Relaxed structures: Pmmn CuTe(001) on Pnna GeAsSe(001)

8 cells of CuTe(001) on 2 of GeAsSe(001), with [110] along [100]; the film is strained by +3.0% and −1.1% in the plane and −1.2% along its normal. The learned potential PET-MAD placed the film on the substrate, for up to three pairs of terminations. DFT then relaxed up to 6 Å on each side of the interface, with the rest of the substrate held and the rest of the film rigid, and the same atoms of each slab alone.

The interface (32 As, 32 Cu, 32 Ge, 32 Se and 32 Te atoms), relaxed in r2SCAN+rVV10:
160
Lattice="5.0911 0 0 0 20.3777 0 0 0 50.4" pbc="T T F"
Se 4.739 1.583 7.641
Se 2.9 8.609 7.639
Se 4.739 11.772 7.641
Se 2.9 18.798 7.639
As 2.148 4.232 7.917
As 0.402 5.965 7.916
As 2.148 14.42 7.917
As 0.402 16.154 7.916
Ge 3.823 0 9.124
Ge 3.823 10.189 9.124
Ge 1.03 2.556 9.316
Ge 1.521 7.64 9.317
Ge 1.03 12.745 9.316
Ge 1.521 17.829 9.317
Ge 3.821 5.096 9.52
Ge 3.821 15.285 9.52
As 2.145 0.879 10.716
As 0.406 9.315 10.721
As 2.145 11.068 10.716
As 0.406 19.503 10.721
Se 4.718 3.491 10.995
Se 2.925 6.698 10.995
Se 4.718 13.68 10.995
Se 2.925 16.887 10.995
Se 2.181 3.502 13.618
Se 0.365 6.687 13.618
Se 2.181 13.691 13.618
Se 0.365 16.875 13.618
As 4.691 0.873 13.853
As 2.945 9.316 13.853
As 4.691 11.062 13.853
As 2.945 19.505 13.853
Ge 1.273 5.094 15.104
Ge 1.273 15.283 15.104
Ge 3.595 2.547 15.28
Ge 4.041 7.642 15.28
Ge 3.595 12.736 15.28
Ge 4.041 17.831 15.28
Ge 1.273 0 15.455
Ge 1.273 10.189 15.455
As 4.691 4.222 16.706
As 2.945 5.967 16.706
As 4.691 14.411 16.706
As 2.945 16.156 16.706
Se 2.181 1.592 16.941
Se 0.365 8.597 16.941
Se 2.181 11.781 16.941
Se 0.365 18.785 16.941
Se 4.726 1.592 19.54
Se 2.91 8.597 19.54
Se 4.726 11.781 19.54
Se 2.91 18.785 19.54
As 2.146 4.222 19.775
As 0.4 5.967 19.775
As 2.146 14.411 19.775
As 0.4 16.156 19.775
Ge 3.818 0 21.026
Ge 3.818 10.189 21.026
Ge 1.05 2.547 21.201
Ge 1.496 7.642 21.201
Ge 1.05 12.736 21.201
Ge 1.496 17.831 21.201
Ge 3.818 5.094 21.377
Ge 3.818 15.283 21.377
As 2.146 0.873 22.628
As 0.4 9.316 22.628
As 2.146 11.062 22.628
As 0.4 19.505 22.628
Se 4.726 3.502 22.863
Se 2.91 6.687 22.863
Se 4.726 13.691 22.863
Se 2.91 16.875 22.863
Se 2.175 3.521 25.412
Se 0.357 16.833 25.413
Se 0.365 6.719 25.515
Se 2.168 13.636 25.517
As 4.678 0.865 25.624
As 2.944 19.49 25.624
As 2.936 9.313 25.813
As 4.689 11.044 25.814
Ge 1.279 5.077 26.939
Ge 1.252 15.277 26.941
Ge 3.587 2.534 27.051
Ge 4.034 17.819 27.051
Ge 4.041 7.616 27.205
Ge 3.584 12.738 27.206
Ge 1.265 20.366 27.211
Ge 1.267 10.178 27.423
As 4.7 4.155 28.513
As 2.922 16.2 28.514
As 2.951 5.891 28.576
As 4.671 14.464 28.578
Se 2.186 1.556 28.709
Se 0.343 18.797 28.71
Se 0.347 8.566 28.886
Se 2.188 11.788 28.887
Te 3.188 2.547 32.143
Te 4.413 17.759 32.137
Te 1.255 20.343 32.13
Te 0.011 5.101 32.17
Te 1.925 7.62 32.19
Te 3.798 10.15 32.175
Te 0.581 12.679 32.186
Te 2.497 15.2 32.162
Cu 2.835 19.058 33.748
Cu 4.767 1.247 33.752
Cu 1.594 3.803 33.774
Cu 3.511 6.354 33.811
Cu 0.319 8.891 33.797
Cu 2.186 11.41 33.795
Cu 4.088 13.95 33.804
Cu 0.912 16.498 33.766
Cu 2.219 1.242 34.296
Cu 4.136 3.794 34.333
Cu 3.461 16.507 34.323
Cu 0.291 19.061 34.292
Cu 0.961 6.347 34.372
Cu 2.87 8.902 34.382
Cu 4.726 11.4 34.38
Cu 1.548 13.958 34.364
Te 0.638 2.505 35.932
Te 1.871 17.795 35.925
Te 3.801 20.338 35.914
Te 2.55 5.049 35.967
Te 4.457 7.609 35.991
Te 1.253 10.153 35.994
Te 3.14 12.696 35.986
Te 5.048 15.254 35.96
Te 3.163 2.512 39.161
Te 5.072 5.06 39.161
Te 1.89 7.607 39.161
Te 3.799 10.154 39.161
Te 0.617 12.701 39.161
Te 2.526 15.248 39.161
Te 4.436 17.796 39.161
Te 1.254 20.343 39.161
Cu 4.767 1.248 40.777
Cu 1.585 3.796 40.777
Cu 3.494 6.343 40.777
Cu 0.312 8.89 40.777
Cu 2.221 11.437 40.777
Cu 4.13 13.985 40.777
Cu 0.948 16.532 40.777
Cu 2.857 19.079 40.777
Cu 2.215 1.241 41.332
Cu 4.124 3.788 41.332
Cu 0.942 6.336 41.332
Cu 2.852 8.883 41.332
Cu 4.761 11.43 41.332
Cu 1.579 13.977 41.332
Cu 3.488 16.524 41.332
Cu 0.306 19.072 41.332
Te 0.615 2.511 42.956
Te 2.524 5.058 42.956
Te 4.433 7.605 42.956
Te 1.251 10.153 42.956
Te 3.161 12.7 42.956
Te 5.07 15.247 42.956
Te 1.888 17.794 42.956
Te 3.797 20.341 42.956

The strained slab of Pmmn CuTe(001) alone (32 Cu and 32 Te atoms), relaxed in r2SCAN+rVV10:
64
Lattice="5.0911 0 0 0 20.3777 0 0 0 24" pbc="T T F"
Te 3.161 2.507 6.644
Te 5.07 5.054 6.644
Te 1.888 7.602 6.644
Te 3.797 10.149 6.644
Te 0.615 12.696 6.644
Te 2.524 15.243 6.644
Te 4.433 17.791 6.644
Te 1.251 20.338 6.644
Cu 4.752 1.234 8.264
Cu 1.57 3.781 8.264
Cu 3.479 6.329 8.264
Cu 0.297 8.876 8.264
Cu 2.206 11.423 8.264
Cu 4.115 13.97 8.264
Cu 0.933 16.517 8.264
Cu 2.843 19.065 8.264
Cu 2.206 1.234 8.822
Cu 4.115 3.781 8.822
Cu 0.933 6.329 8.822
Cu 2.843 8.876 8.822
Cu 4.752 11.423 8.822
Cu 1.57 13.97 8.822
Cu 3.479 16.517 8.822
Cu 0.297 19.065 8.822
Te 0.615 2.507 10.431
Te 2.524 5.054 10.431
Te 4.433 7.601 10.431
Te 1.251 10.149 10.431
Te 3.16 12.696 10.431
Te 5.07 15.243 10.431
Te 1.888 17.79 10.431
Te 3.797 20.338 10.431
Te 3.155 2.507 13.516
Te 5.065 5.054 13.516
Te 1.883 7.601 13.516
Te 3.792 10.148 13.516
Te 0.61 12.695 13.516
Te 2.519 15.243 13.516
Te 4.428 17.79 13.516
Te 1.246 20.337 13.516
Cu 4.759 1.243 15.133
Cu 1.577 3.79 15.133
Cu 3.487 6.337 15.133
Cu 0.305 8.884 15.133
Cu 2.214 11.431 15.133
Cu 4.123 13.979 15.133
Cu 0.941 16.526 15.133
Cu 2.85 19.073 15.133
Cu 2.208 1.236 15.688
Cu 4.117 3.783 15.688
Cu 0.935 6.33 15.688
Cu 2.844 8.877 15.688
Cu 4.753 11.424 15.688
Cu 1.571 13.972 15.688
Cu 3.481 16.519 15.688
Cu 0.299 19.066 15.688
Te 0.608 2.505 17.312
Te 2.517 5.053 17.312
Te 4.426 7.6 17.312
Te 1.244 10.147 17.312
Te 3.153 12.694 17.312
Te 5.062 15.241 17.312
Te 1.881 17.788 17.312
Te 3.79 20.336 17.312
